Relaxed structures from a DFT study of P on Si's site at the perfect screw dislocation in SiC (F-43m)

They can include metastable forms and reference structures, such as a clean host or a free molecule. Learned potentials proposed many of the starting structures, and made any amorphous part.

The defect in the dipole's cell (C288PSi287, charge -1), relaxed in r2SCAN:
576
Lattice="16.3671 -15.1168 1.5399 15.8743 15.1168 -1.5401 0 0 12.3218" pbc="T T T"
Si 23.154 7.867 -0.743
C 10.643 7.188 -0.573
C 21.359 7.275 -0.586
Si 10.644 5.306 -0.522
Si 12.423 7.831 -0.465
Si 19.551 10.427 -0.457
C 14.236 4.706 -0.383
C 19.581 4.758 -0.436
Si 16.011 5.356 -0.378
C 16.002 7.243 -0.41
Si 17.779 7.891 -0.438
C 12.422 9.713 -0.436
C 17.772 9.779 -0.396
Si 14.193 10.365 -0.364
Si 14.263 2.82 -0.275
C 14.177 12.25 -0.251
Si 15.936 12.91 -0.219
C 10.923 -0.395 0.047
Si 26.012 0.236 0.023
Si 31.334 0.304 0.021
C 15.88 14.795 -0.024
Si 4.422 0.369 0.07
P 23.063 0.449 0.171
C 19.782 -2.797 0.304
Si 10.878 -2.283 0.296
C 4.374 2.249 0.299
Si 27.687 2.78 0.346
Si 21.568 -2.161 0.361
C 9.128 -2.992 0.524
C 25.911 2.129 0.465
Si 6.147 2.869 0.503
Si 9.095 -4.821 0.604
C 6.144 4.754 0.581
C 23.408 -5.345 0.66
Si 24.063 5.344 0.704
C 24.065 7.233 0.744
C 7.285 -5.364 0.844
Si 7.939 5.34 0.812
C 7.946 7.225 0.767
Si 25.206 -4.755 0.91
C 22.255 4.796 0.932
Si 9.743 7.821 0.929
C 25.202 -2.878 0.987
Si 22.245 2.944 1.038
Si 20.462 7.911 0.99
C 20.46 9.801 1.037
Si 5.423 -2.136 1.146
C 8.271 -0.463 1.121
C 9.806 2.142 1.073
C 11.554 4.679 1.063
Si 13.332 5.325 1.131
Si 18.684 5.383 1.112
C 13.325 7.21 1.093
C 18.679 7.271 1.086
Si 15.101 7.859 1.131
Si 11.524 10.335 1.095
C 3.651 -2.798 1.203
Si 26.968 -2.263 1.225
C 20.489 2.255 1.221
Si 11.577 2.793 1.175
C 16.908 4.737 1.172
C 15.094 9.745 1.168
Si 16.867 10.397 1.171
C 15.163 2.193 1.302
Si 16.929 2.85 1.278
C 16.842 12.283 1.285
C 26.923 -0.381 1.527
C 18.75 -0.29 1.525
Si 9.948 0.265 1.46
Si 15.223 0.306 1.503
Si 20.481 0.367 1.452
C 13.471 -0.352 1.552
C 5.32 -0.256 1.577
Si 1.751 0.339 1.552
Si 28.68 0.272 1.576
Si 13.52 -2.238 1.745
C 15.41 -12.924 1.754
Si 17.174 -12.268 1.775
C 17.086 -2.832 1.763
Si 18.854 -2.174 1.778
C 28.612 2.162 1.827
Si 3.475 2.876 1.841
C 17.155 -10.38 1.88
Si 13.575 -9.796 1.922
Si 18.931 -9.732 1.94
Si 15.347 -7.258 1.92
C 15.338 -5.371 1.881
Si 17.115 -4.719 1.878
C 11.755 -2.89 1.851
C 11.795 -10.441 1.992
C 13.568 -7.906 1.958
C 18.928 -7.845 1.965
C 20.711 -5.313 2.011
Si 11.765 -4.775 1.959
C 22.51 -2.785 2.036
Si 8.182 -2.25 2.011
Si 9.985 -7.289 2.126
Si 20.712 -7.203 2.06
C 9.986 -5.409 2.123
Si 22.507 -4.691 2.136
Si 6.999 0.444 2.106
C 7.054 2.308 2.096
Si 24.987 2.824 2.129
C 24.981 4.711 2.177
Si 23.156 7.882 2.338
Si 6.378 -4.695 2.447
C 8.86 4.694 2.427
C 26.117 -5.428 2.469
C 6.387 -2.793 2.541
Si 24.318 -2.245 2.534
Si 23.045 0.532 2.548
C 23.174 2.374 2.544
Si 8.86 2.804 2.493
Si 21.355 5.41 2.511
C 10.644 7.191 2.511
C 21.359 7.289 2.497
C 19.578 4.766 2.645
Si 10.649 5.309 2.56
Si 12.425 7.831 2.617
Si 17.778 7.889 2.644
C 12.423 9.713 2.646
Si 19.549 10.422 2.624
C 27.891 -2.901 2.747
C 14.232 4.701 2.698
Si 16.008 5.354 2.704
C 16 7.24 2.672
C 17.771 9.776 2.685
Si 14.194 10.365 2.718
Si 2.73 -2.175 2.809
C 12.481 2.158 2.78
C 17.823 2.229 2.838
Si 14.255 2.813 2.807
Si 19.588 2.881 2.756
C 14.178 12.25 2.832
Si 29.648 -2.241 2.851
Si 15.937 12.91 2.864
C 21.407 -0.248 3.014
Si 12.534 0.277 3.043
Si 17.86 0.342 3.032
C 10.731 -0.377 3.132
C 29.615 -0.355 3.057
C 2.634 -0.292 3.058
C 16.118 -0.322 3.068
Si 31.356 0.305 3.093
Si 4.367 0.36 3.142
C 15.884 14.796 3.063
Si 26.078 0.269 3.151
C 18.077 -12.891 3.292
Si 14.505 -12.302 3.331
C 14.419 -2.867 3.3
Si 16.182 -2.207 3.267
C 14.481 -10.412 3.437
Si 16.256 -9.762 3.43
C 18.018 -5.336 3.445
Si 14.441 -4.752 3.413
C 19.772 -2.795 3.382
Si 10.836 -2.253 3.376
Si 21.548 -2.133 3.441
C 24.374 -0.439 3.417
C 4.373 2.251 3.379
Si 27.701 2.794 3.429
C 19.829 -10.357 3.488
C 16.248 -7.874 3.461
Si 12.672 -7.285 3.516
Si 18.027 -7.225 3.488
C 12.668 -5.4 3.484
Si 19.801 -4.688 3.505
C 25.93 2.151 3.539
Si 10.897 -9.804 3.577
Si 21.609 -9.725 3.626
C 10.892 -7.922 3.622
C 21.61 -7.845 3.633
C 9.047 -2.82 3.601
Si 6.137 2.924 3.594
C 23.41 -5.364 3.738
Si 9.066 -4.743 3.681
C 6.14 4.783 3.668
Si 23.404 -7.246 3.79
Si 24.055 5.349 3.787
C 7.946 7.228 3.849
C 24.062 7.238 3.823
C 7.28 -5.342 3.926
Si 7.943 5.345 3.894
Si 25.222 -4.815 3.975
C 25.249 -2.98 4.038
C 22.25 4.793 4.019
Si 9.743 7.823 4.016
Si 22.256 2.919 4.103
C 11.548 4.671 4.148
Si 20.458 7.911 4.075
C 20.453 9.796 4.121
Si 5.424 -2.157 4.226
C 9.786 2.116 4.177
Si 13.33 5.32 4.214
Si 18.682 5.385 4.195
C 13.323 7.207 4.175
C 18.677 7.271 4.168
Si 15.101 7.858 4.213
Si 11.523 10.335 4.179
C 3.651 -2.808 4.283
Si 27.002 -2.283 4.294
C 20.486 2.257 4.293
Si 11.567 2.779 4.265
C 16.907 4.737 4.254
C 15.094 9.745 4.25
Si 16.868 10.398 4.253
C 15.162 2.192 4.381
Si 16.928 2.85 4.36
C 16.844 12.285 4.367
Si 20.504 0.364 4.513
C 13.469 -0.356 4.602
C 27.036 -0.397 4.566
C 5.261 -0.29 4.635
C 18.747 -0.282 4.596
Si 1.757 0.339 4.644
Si 15.218 0.304 4.568
Si 28.738 0.271 4.644
Si 6.98 0.418 4.623
Si 9.902 0.241 4.72
C 15.416 -12.924 4.833
C 17.083 -2.831 4.844
Si 13.515 -2.241 4.814
Si 17.179 -12.268 4.855
C 11.751 -2.896 4.909
Si 18.85 -2.167 4.857
C 28.622 2.159 4.902
Si 3.475 2.876 4.926
C 17.157 -10.381 4.96
Si 13.579 -9.791 5.004
Si 18.931 -9.735 5.02
C 13.57 -7.903 5.04
C 18.925 -7.851 5.045
Si 15.348 -7.257 5.002
C 15.338 -5.37 4.964
Si 11.764 -4.778 5.027
Si 17.114 -4.718 4.96
C 11.801 -10.432 5.075
Si 20.708 -7.215 5.139
C 20.7 -5.33 5.087
C 22.485 -2.828 5.087
C 24.35 -0.453 5.148
Si 9.983 -7.288 5.189
C 9.983 -5.407 5.173
Si 22.492 -4.713 5.207
C 7.043 2.241 5.155
Si 24.953 2.8 5.193
Si 8.175 -2.301 5.269
C 24.968 4.698 5.254
Si 23.152 7.874 5.422
Si 6.368 -4.707 5.537
Si 24.294 -2.3 5.456
C 8.851 4.69 5.507
C 26.115 -5.426 5.558
C 6.368 -2.82 5.644
C 8.264 -0.471 5.608
C 23.147 2.286 5.584
Si 8.84 2.798 5.572
Si 10.644 5.307 5.643
Si 21.354 5.41 5.588
C 10.641 7.19 5.593
C 21.357 7.287 5.58
C 19.578 4.764 5.726
Si 12.423 7.831 5.699
Si 17.78 7.891 5.726
C 12.42 9.714 5.729
Si 19.552 10.426 5.707
C 27.887 -2.903 5.834
Si 19.593 2.877 5.829
C 14.237 4.706 5.78
Si 16.012 5.356 5.786
C 16.002 7.243 5.754
C 17.772 9.779 5.768
Si 14.192 10.365 5.8
Si 2.734 -2.17 5.892
Si 29.644 -2.242 5.936
C 12.5 2.162 5.863
C 17.824 2.227 5.92
Si 14.264 2.82 5.889
C 14.174 12.249 5.914
Si 15.933 12.909 5.946
C 29.616 -0.357 6.147
C 2.663 -0.286 6.147
C 21.32 -0.321 6.058
Si 26.014 0.233 6.066
Si 12.619 0.277 6.122
Si 17.858 0.339 6.105
Si 23.014 0.463 6.077
C 15.878 14.795 6.144
C 10.924 -0.393 6.21
C 16.103 -0.321 6.151
Si 31.351 0.304 6.181
Si 4.423 0.37 6.233
Si 16.176 -2.207 6.347
C 18.078 -12.891 6.375
Si 14.51 -12.3 6.412
C 14.409 -2.863 6.381
C 14.483 -10.412 6.517
Si 16.257 -9.763 6.51
C 16.247 -7.877 6.541
C 18.013 -5.345 6.525
Si 14.436 -4.75 6.494
C 19.758 -2.818 6.458
Si 10.879 -2.282 6.458
Si 21.531 -2.168 6.5
C 4.375 2.25 6.461
Si 27.68 2.772 6.498
C 19.829 -10.356 6.57
Si 12.666 -7.283 6.597
Si 18.025 -7.23 6.568
C 12.659 -5.395 6.565
Si 19.794 -4.701 6.584
C 25.895 2.115 6.593
Si 10.885 -9.806 6.657
Si 21.608 -9.718 6.717
C 10.881 -7.913 6.701
C 21.609 -7.84 6.718
C 9.129 -2.99 6.686
Si 6.148 2.871 6.665
C 6.144 4.756 6.743
C 23.404 -5.355 6.814
Si 9.096 -4.818 6.766
Si 23.404 -7.239 6.872
Si 24.061 5.343 6.866
C 7.943 7.231 6.929
C 24.064 7.233 6.907
C 7.285 -5.359 7.007
Si 25.199 -4.759 7.041
Si 7.939 5.344 6.974
C 25.193 -2.881 7.079
C 22.255 4.79 7.091
Si 9.736 7.839 7.089
C 9.806 2.144 7.236
Si 22.265 2.923 7.168
C 11.553 4.683 7.227
Si 20.464 7.908 7.158
C 20.461 9.8 7.202
Si 5.423 -2.136 7.309
C 8.271 -0.462 7.284
Si 11.577 2.795 7.338
C 16.91 4.736 7.336
Si 13.332 5.326 7.294
Si 18.686 5.382 7.276
C 13.324 7.212 7.256
C 18.68 7.271 7.25
Si 15.101 7.86 7.294
C 15.092 9.745 7.331
Si 11.513 10.349 7.254
Si 16.865 10.397 7.334
C 3.652 -2.799 7.367
Si 26.964 -2.255 7.362
C 20.495 2.247 7.367
Si 16.933 2.848 7.443
C 16.839 12.283 7.448
C 15.166 2.193 7.467
C 26.92 -0.381 7.609
Si 9.948 0.266 7.623
Si 20.479 0.349 7.58
C 13.474 -0.353 7.718
C 5.319 -0.256 7.74
C 18.739 -0.296 7.681
Si 1.749 0.339 7.717
Si 15.226 0.306 7.671
Si 28.67 0.269 7.704
C 15.415 -12.924 7.916
Si 17.177 -12.267 7.937
C 17.082 -2.836 7.924
Si 13.521 -2.238 7.908
Si 18.851 -2.178 7.936
C 17.156 -10.381 8.042
C 15.336 -5.373 8.042
Si 17.113 -4.722 8.039
C 11.756 -2.89 8.014
C 28.602 2.157 7.98
Si 3.475 2.876 8.004
C 11.791 -10.446 8.149
Si 13.572 -9.8 8.082
Si 18.931 -9.734 8.102
C 13.566 -7.909 8.118
C 18.926 -7.848 8.126
Si 15.346 -7.26 8.081
Si 11.766 -4.775 8.12
Si 20.709 -7.207 8.22
C 20.704 -5.324 8.168
C 22.494 -2.808 8.163
Si 8.182 -2.25 8.173
Si 9.984 -7.289 8.288
C 9.986 -5.409 8.285
Si 22.496 -4.693 8.287
Si 6.999 0.446 8.269
C 7.054 2.309 8.258
Si 24.974 2.792 8.279
C 24.979 4.691 8.332
Si 23.074 0.469 8.484
Si 23.157 7.874 8.501
C 26.102 -5.399 8.627
Si 6.378 -4.696 8.611
Si 24.306 -2.242 8.601
C 8.859 4.698 8.588
C 6.387 -2.793 8.704
C 23.178 2.322 8.674
Si 8.86 2.807 8.654
Si 10.646 5.318 8.721
Si 21.366 5.386 8.675
C 10.639 7.205 8.671
C 21.364 7.274 8.664
C 19.584 4.757 8.807
C 16 7.24 8.833
Si 12.421 7.839 8.777
Si 17.778 7.888 8.806
C 12.415 9.722 8.806
C 17.77 9.775 8.847
Si 19.549 10.42 8.786
C 27.869 -2.889 8.905
C 12.482 2.158 8.941
Si 19.604 2.871 8.908
C 14.232 4.701 8.86
Si 16.009 5.353 8.866
Si 14.188 10.369 8.879
Si 2.728 -2.175 8.973
Si 29.628 -2.237 9.011
C 24.42 -0.512 8.974
C 17.835 2.224 9.002
Si 14.257 2.814 8.969
C 14.166 12.254 8.992
Si 15.928 12.911 9.025
C 21.428 -0.25 9.136
C 29.579 -0.353 9.216
C 2.631 -0.292 9.223
C 16.131 -0.322 9.239
Si 12.535 0.277 9.206
Si 17.882 0.336 9.198
C 15.867 14.796 9.225
C 10.732 -0.377 9.294
Si 26.003 0.229 9.268
Si 31.332 0.304 9.256
Si 4.365 0.36 9.305
Si 16.187 -2.209 9.43
C 18.077 -12.891 9.455
Si 14.497 -12.305 9.49
C 14.422 -2.867 9.463
C 19.783 -2.795 9.538
Si 10.836 -2.254 9.538
C 4.373 2.251 9.542
C 14.477 -10.414 9.597
C 19.829 -10.357 9.65
Si 16.253 -9.763 9.59
C 16.247 -7.875 9.622
Si 18.027 -7.225 9.649
C 12.667 -5.403 9.646
C 18.02 -5.337 9.605
Si 14.441 -4.753 9.575
Si 21.573 -2.125 9.577
Si 27.681 2.775 9.587
Si 10.89 -9.815 9.736
Si 12.669 -7.289 9.677
Si 19.804 -4.686 9.663
C 25.91 2.123 9.697
Si 21.609 -9.722 9.788
C 10.89 -7.929 9.782
C 21.61 -7.842 9.795
Si 9.066 -4.746 9.843
C 9.047 -2.822 9.762
Si 6.137 2.926 9.755
C 6.14 4.785 9.83
C 23.405 -5.353 9.897
Si 24.059 5.324 9.944
Si 23.403 -7.235 9.952
C 7.945 7.235 10.01
C 24.063 7.22 9.984
C 7.281 -5.348 10.089
Si 25.206 -4.771 10.141
Si 7.942 5.35 10.056
C 25.216 -2.927 10.2
C 22.266 4.739 10.187
Si 9.738 7.837 10.178
Si 20.459 7.904 10.234
C 9.786 2.116 10.337
Si 22.276 2.842 10.261
C 11.547 4.673 10.305
C 13.322 7.209 10.333
C 18.678 7.266 10.328
C 20.454 9.791 10.282
Si 11.516 10.345 10.341
C 3.651 -2.809 10.445
Si 5.423 -2.158 10.387
Si 11.566 2.78 10.424
C 16.909 4.734 10.414
Si 13.329 5.322 10.373
Si 18.685 5.379 10.353
Si 15.1 7.86 10.372
C 15.093 9.746 10.408
Si 16.867 10.398 10.411
Si 26.967 -2.266 10.459
C 15.166 2.192 10.542
C 20.499 2.247 10.456
Si 16.933 2.848 10.519
C 16.842 12.286 10.524
C 26.957 -0.391 10.75
Si 15.223 0.304 10.73
Si 20.567 0.37 10.652
C 13.472 -0.356 10.764
C 5.26 -0.291 10.796
C 18.8 -0.285 10.773
Si 1.747 0.339 10.805
Si 28.681 0.266 10.807
Si 6.98 0.418 10.784
Si 9.901 0.24 10.88
C 15.407 -12.925 10.994
Si 17.173 -12.269 11.015
C 17.095 -2.829 11.007
Si 13.517 -2.242 10.975
Si 18.869 -2.17 11.015
C 17.155 -10.381 11.121
C 15.34 -5.37 11.125
Si 17.118 -4.717 11.12
C 11.752 -2.898 11.07
C 28.608 2.157 11.066
Si 3.473 2.876 11.086
C 11.793 -10.444 11.234
Si 13.573 -9.798 11.165
Si 18.931 -9.734 11.181
C 13.568 -7.907 11.201
C 18.927 -7.847 11.206
Si 15.347 -7.258 11.163
C 20.707 -5.32 11.249
Si 11.763 -4.782 11.188
Si 9.982 -7.297 11.349
Si 20.711 -7.207 11.3
C 9.983 -5.413 11.335
C 22.495 -2.8 11.253
C 7.043 2.24 11.316
Si 22.5 -4.691 11.368
Si 8.175 -2.302 11.429
Si 24.97 2.754 11.361
C 24.96 4.667 11.419
C 26.105 -5.404 11.725
Si 6.367 -4.711 11.697
Si 24.29 -2.232 11.663
Si 8.84 2.798 11.732
C 8.851 4.69 11.666
Si 21.359 5.395 11.741
C 6.368 -2.822 11.805
C 8.264 -0.472 11.768
C 23.143 2.195 11.823
C 27.874 -2.894 11.999
C 24.383 -0.471 12.031
C 12.499 2.161 12.021
Si 19.597 2.873 11.989
Si 2.733 -2.169 12.05
Si 29.631 -2.239 12.098
C 17.829 2.225 12.08
C 29.584 -0.355 12.313
C 2.661 -0.286 12.305
C 16.115 -0.32 12.31
C 21.422 -0.274 12.275
Si 12.617 0.277 12.281
Si 17.874 0.338 12.264
C 18.074 -12.891 12.536
C 14.413 -2.863 12.542
Si 16.181 -2.206 12.507
Si 14.499 -12.304 12.572
C 14.48 -10.414 12.678
C 19.829 -10.355 12.731
Si 16.255 -9.763 12.671
C 16.249 -7.874 12.702
Si 18.028 -7.225 12.729
C 12.658 -5.398 12.726
C 18.022 -5.337 12.687
Si 14.437 -4.751 12.654
Si 19.805 -4.69 12.745
Si 10.882 -9.82 12.818
Si 12.664 -7.287 12.757
Si 21.608 -9.716 12.878
C 10.878 -7.922 12.863
C 21.61 -7.835 12.879
Si 23.405 -7.232 13.034
